Relaxed structures: BaBi2O6

In BaBi2O6, a fraction x of the O atoms was replaced by S. Every composition used one cell of 9 atoms with 6 of these sites, and the atoms and the lattice relaxed.

BaBi2O6 (P-31m), relaxed in LDA (VASP):
{"group": "P-31m", "cell": {"a": 5.598, "c": 5.626}, "sites": [["Ba", "1a", 0, 0, 0], ["Bi", "2d", "1/3", "2/3", 0.5], ["O", "6k", 0, 0.3774, 0.2879]]}

BaBi2S2O4 (C2), relaxed in PBEsol (our DFT code):
{"group": "C2", "cell": {"a": 5.897, "b": 10.308, "c": 5.986, "beta": 95.89}, "sites": [["Ba", "2a", 0, 0.9416, 0], ["Bi", "2b", 0, 0.3507, 0.5], ["Bi", "2b", 0, 0.671, 0.5], ["O", "4c", 0.1474, 0.5074, 0.6917], ["O", "4c", 0.2086, 0.8163, 0.6794], ["S", "4c", 0.2167, 0.1947, 0.7906]]}

BaBi2S2O4 (C2), relaxed in r2SCAN (our DFT code):
{"group": "C2", "cell": {"a": 5.915, "b": 10.306, "c": 6.085, "beta": 95.85}, "sites": [["Ba", "2a", 0, 0.9412, 0], ["Bi", "2b", 0, 0.3514, 0.5], ["Bi", "2b", 0, 0.6714, 0.5], ["O", "4c", 0.1459, 0.5079, 0.6873], ["O", "4c", 0.209, 0.8164, 0.6739], ["S", "4c", 0.2153, 0.1937, 0.7842]]}

BaBi2S2O4 (C2), relaxed in LDA (VASP):
{"group": "C2", "cell": {"a": 5.871, "b": 10.313, "c": 5.85, "beta": 95.95}, "sites": [["Ba", "2a", 0, 0.9419, 0], ["Bi", "2b", 0, 0.3501, 0.5], ["Bi", "2b", 0, 0.6703, 0.5], ["O", "4c", 0.1489, 0.5073, 0.6963], ["O", "4c", 0.2077, 0.817, 0.6837], ["S", "4c", 0.2168, 0.1945, 0.7971]]}

BaBi2S2O4 (C2), relaxed in PBEsol+D3(BJ) (SIESTA):
{"group": "C2", "cell": {"a": 5.938, "b": 10.436, "c": 5.824, "beta": 95.81}, "sites": [["Ba", "2a", 0, 0.9438, 0], ["Bi", "2b", 0, 0.3487, 0.5], ["Bi", "2b", 0, 0.6691, 0.5], ["O", "4c", 0.1461, 0.5067, 0.7026], ["O", "4c", 0.207, 0.8162, 0.6877], ["S", "4c", 0.2181, 0.1963, 0.805]]}

BaBi2S3O3 (Cm), relaxed in PBEsol (our DFT code):
{"group": "Cm", "cell": {"a": 6.276, "b": 10.255, "c": 6.017, "beta": 95.09}, "sites": [["Ba", "2a", 0.3776, 0.5, 0.0307], ["Bi", "4b", 0.023, 0.3285, 0.4882], ["O", "2a", 0.1488, 0.5, 0.6583], ["O", "4b", 0.3017, 0.3065, 0.3073], ["S", "2a", 0.3886, 0, 0.1874], ["S", "4b", 0.2178, 0.1747, 0.7663]]}

BaBi2S3O3 (Cm), relaxed in r2SCAN (our DFT code):
{"group": "Cm", "cell": {"a": 6.276, "b": 10.277, "c": 6.168, "beta": 94.17}, "sites": [["Ba", "2a", 0.1258, 0, 0.9747], ["Bi", "4b", 0.475, 0.1714, 0.5116], ["O", "2a", 0.3541, 0, 0.3467], ["O", "4b", 0.194, 0.1937, 0.6867], ["S", "2a", 0.1116, 0.5, 0.7983], ["S", "4b", 0.2852, 0.3237, 0.2418]]}

BaBi2S3O3 (Cm), relaxed in LDA (VASP):
{"group": "Cm", "cell": {"a": 6.284, "b": 10.232, "c": 5.86, "beta": 95.72}, "sites": [["Ba", "2a", 0.3803, 0.5, 0.0357], ["Bi", "4b", 0.0214, 0.3282, 0.4878], ["O", "2a", 0.1516, 0.5, 0.6612], ["O", "4b", 0.2986, 0.3066, 0.3021], ["S", "2a", 0.388, 0, 0.176], ["S", "4b", 0.22, 0.1736, 0.7737]]}

BaBi2S6 (P-31m), relaxed in LDA (VASP):
{"group": "P-31m", "cell": {"a": 6.665, "c": 6.64}, "sites": [["Ba", "1a", 0, 0, 0], ["Bi", "2d", "1/3", "2/3", 0.5], ["S", "6k", 0, 0.3867, 0.2594]]}
